Relaxed structures: Ta(110) on BaO(001) (rock salt structure)

The metal film is strained to fit the substrate, and the learned potential PET-MAD placed it. DFT then relaxed the substrate's upper half and the film's two nearest planes, with the rest of the film rigid.

The substrate's slab alone (15 Ba and 15 O atoms), relaxed in r2SCAN+rVV10:
30
Lattice="3.9016 3.9016 0 -7.8033 11.7049 0 0 0 26.5004" pbc="T T F"
Ba -1.952 5.848 5.5
Ba 1.949 5.848 5.5
Ba -5.854 9.75 5.5
Ba -1.952 9.75 5.5
Ba -5.854 13.652 5.5
O -0.027 3.886 5.596
O 3.875 3.886 5.596
O -3.928 7.787 5.596
O -0.027 7.787 5.596
O -3.928 11.689 5.596
Ba 0 0 8.231
O 1.951 1.951 8.231
Ba 0 3.902 8.231
O -1.951 5.852 8.231
O 1.951 5.852 8.231
Ba -3.902 7.803 8.231
Ba 0 7.803 8.231
O -5.853 9.754 8.231
O -1.951 9.754 8.231
Ba -3.902 11.705 8.231
O -0.046 3.903 10.839
O 3.859 3.92 10.843
O -3.947 7.821 10.85
O -0.038 7.819 10.849
Ba -1.956 5.854 10.947
Ba 1.964 5.863 10.946
O -3.948 11.723 10.886
Ba 1.948 1.968 10.951
Ba -5.858 9.771 10.963
Ba -1.949 9.766 10.967

The substrate's slab alone (15 Ba and 15 O atoms), relaxed in r2SCAN+rVV10:
30
Lattice="3.9016 3.9016 0 -7.8033 11.7049 0 0 0 26.5004" pbc="T T F"
Ba -1.952 5.848 5.5
Ba 1.949 5.848 5.5
Ba -5.854 9.75 5.5
Ba -1.952 9.75 5.5
Ba -5.854 13.652 5.5
O -0.027 3.886 5.596
O 3.875 3.886 5.596
O -3.928 7.787 5.596
O -0.027 7.787 5.596
O -3.928 11.689 5.596
Ba 0 0 8.231
O 1.951 1.951 8.231
Ba 0 3.902 8.231
O -1.951 5.852 8.231
O 1.951 5.852 8.231
Ba -3.902 7.803 8.231
Ba 0 7.803 8.231
O -5.853 9.754 8.231
O -1.951 9.754 8.231
Ba -3.902 11.705 8.231
O 0.023 3.908 10.861
O -3.879 7.81 10.861
O 0.023 7.81 10.861
O -7.78 11.711 10.861
O -3.879 11.711 10.861
Ba 1.948 1.952 10.954
Ba -1.954 5.853 10.954
Ba 1.948 5.853 10.954
Ba -5.856 9.755 10.954
Ba -1.954 9.755 10.954

The strained film alone (40 Ta atoms), relaxed in r2SCAN+rVV10:
40
Lattice="3.9016 3.9016 0 -7.8033 11.7049 0 0 0 26.5004" pbc="T T F"
Ta -1.273 2.341 13.332
Ta 1.848 3.512 13.332
Ta -0.493 5.072 13.332
Ta -2.834 6.633 13.332
Ta 0.287 7.804 13.332
Ta -5.175 8.194 13.332
Ta -2.054 9.364 13.332
Ta -4.395 10.925 13.332
Ta -6.736 12.485 13.332
Ta -3.614 13.656 13.332
Ta 0.286 2.925 15.571
Ta 3.408 4.095 15.571
Ta -2.055 4.485 15.571
Ta 1.067 5.656 15.571
Ta -1.274 7.216 15.571
Ta -3.615 8.777 15.571
Ta -0.494 9.948 15.571
Ta -5.956 10.338 15.571
Ta -2.835 11.508 15.571
Ta -5.176 13.069 15.571
Ta -1.274 2.336 17.878
Ta 1.847 3.507 17.878
Ta -0.494 5.068 17.878
Ta -2.835 6.628 17.878
Ta 0.287 7.799 17.878
Ta -5.176 8.189 17.878
Ta -2.054 9.359 17.878
Ta -4.395 10.92 17.878
Ta -6.736 12.481 17.878
Ta -3.615 13.651 17.878
Ta 0.287 2.922 20.208
Ta 3.408 4.092 20.208
Ta -2.054 4.482 20.208
Ta 1.067 5.653 20.208
Ta -1.274 7.214 20.208
Ta -3.615 8.774 20.208
Ta -0.494 9.945 20.208
Ta -5.956 10.335 20.208
Ta -2.835 11.505 20.208
Ta -5.176 13.066 20.208
